Relaxed crystal structures

Cu2In3 (P-3m1), relaxed in r2SCAN:
{"group": "P-3m1", "cell": {"a": 4.505, "c": 5.481}, "sites": [["Cu", "2d", "1/3", "2/3", 0.1538], ["In", "1a", 0, 0, 0], ["In", "2d", "1/3", "2/3", 0.6483]]}

Pt4Cu (P-3m1), relaxed in r2SCAN:
{"group": "P-3m1", "cell": {"a": 2.73, "c": 11.372}, "sites": [["Cu", "1a", 0, 0, 0], ["Pt", "2d", "1/3", "2/3", 0.1843], ["Pt", "2d", "1/3", "2/3", 0.6051]]}

Ir4Cu (P-3m1), relaxed in r2SCAN:
{"group": "P-3m1", "cell": {"a": 2.71, "c": 10.862}, "sites": [["Cu", "1a", 0, 0, 0], ["Ir", "2d", "1/3", "2/3", 0.1947], ["Ir", "2d", "1/3", "2/3", 0.6035]]}

Ir2Pt2Cu (P-3m1), relaxed in r2SCAN:
{"group": "P-3m1", "cell": {"a": 2.728, "c": 11.037}, "sites": [["Cu", "1a", 0, 0, 0], ["Pt", "2d", "1/3", "2/3", 0.1914], ["Ir", "2d", "1/3", "2/3", 0.5977]]}

Ir2Pt2Cu (P-3m1), relaxed in LDA:
{"group": "P-3m1", "cell": {"a": 2.7, "c": 10.895}, "sites": [["Cu", "1a", 0, 0, 0], ["Pt", "2d", "1/3", "2/3", 0.1909], ["Ir", "2d", "1/3", "2/3", 0.5986]]}

Ir2CuB2 (P-3m1), relaxed in r2SCAN:
{"group": "P-3m1", "cell": {"a": 2.916, "c": 7.615}, "sites": [["Cu", "1a", 0, 0, 0], ["Ir", "2d", "1/3", "2/3", 0.275], ["B", "2d", "1/3", "2/3", 0.5571]]}

Pt2CuB2 (P-3m1), relaxed in r2SCAN:
{"group": "P-3m1", "cell": {"a": 3.118, "c": 7.188}, "sites": [["Cu", "1a", 0, 0, 0], ["Pt", "2d", "1/3", "2/3", 0.2739], ["B", "2d", "1/3", "2/3", 0.5714]]}

Pt2CuSi2 (P-3m1), relaxed in r2SCAN:
{"group": "P-3m1", "cell": {"a": 4.092, "c": 5.163}, "sites": [["Cu", "1a", 0, 0, 0], ["Pt", "2d", "1/3", "2/3", 0.2109], ["Si", "2d", "1/3", "2/3", 0.6743]]}

Rh2Ir2Cu (P-3m1), relaxed in r2SCAN:
{"group": "P-3m1", "cell": {"a": 2.693, "c": 10.828}, "sites": [["Cu", "1a", 0, 0, 0], ["Ir", "2d", "1/3", "2/3", 0.196], ["Rh", "2d", "1/3", "2/3", 0.6034]]}

Pd2Pt2Cu (P-3m1), relaxed in r2SCAN:
{"group": "P-3m1", "cell": {"a": 2.728, "c": 11.243}, "sites": [["Cu", "1a", 0, 0, 0], ["Pd", "2d", "1/3", "2/3", 0.1843], ["Pt", "2d", "1/3", "2/3", 0.6067]]}

Ni2CuB2 (P-3m1), relaxed in r2SCAN:
{"group": "P-3m1", "cell": {"a": 2.743, "c": 7.201}, "sites": [["Cu", "1a", 0, 0, 0], ["Ni", "2d", "1/3", "2/3", 0.2755], ["B", "2d", "1/3", "2/3", 0.5582]]}

Pd2Pt2Cu (R-3m), relaxed in r2SCAN:
{"group": "R-3m", "cell": {"a": 2.738, "c": 33.423}, "sites": [["Pd", "6c", 0, 0, 0.3952], ["Pt", "6c", 0, 0, 0.202], ["Cu", "3a", 0, 0, 0]]}

Ru2Ir2Cu (P-3m1), relaxed in r2SCAN:
{"group": "P-3m1", "cell": {"a": 2.703, "c": 10.675}, "sites": [["Cu", "1a", 0, 0, 0], ["Ir", "2d", "1/3", "2/3", 0.2008], ["Ru", "2d", "1/3", "2/3", 0.5973]]}

Rh2Ir2Cu (R-3m), relaxed in r2SCAN:
{"group": "R-3m", "cell": {"a": 2.691, "c": 32.458}, "sites": [["Cu", "3a", 0, 0, 0], ["Ir", "6c", 0, 0, 0.3987], ["Rh", "6c", 0, 0, 0.2007]]}
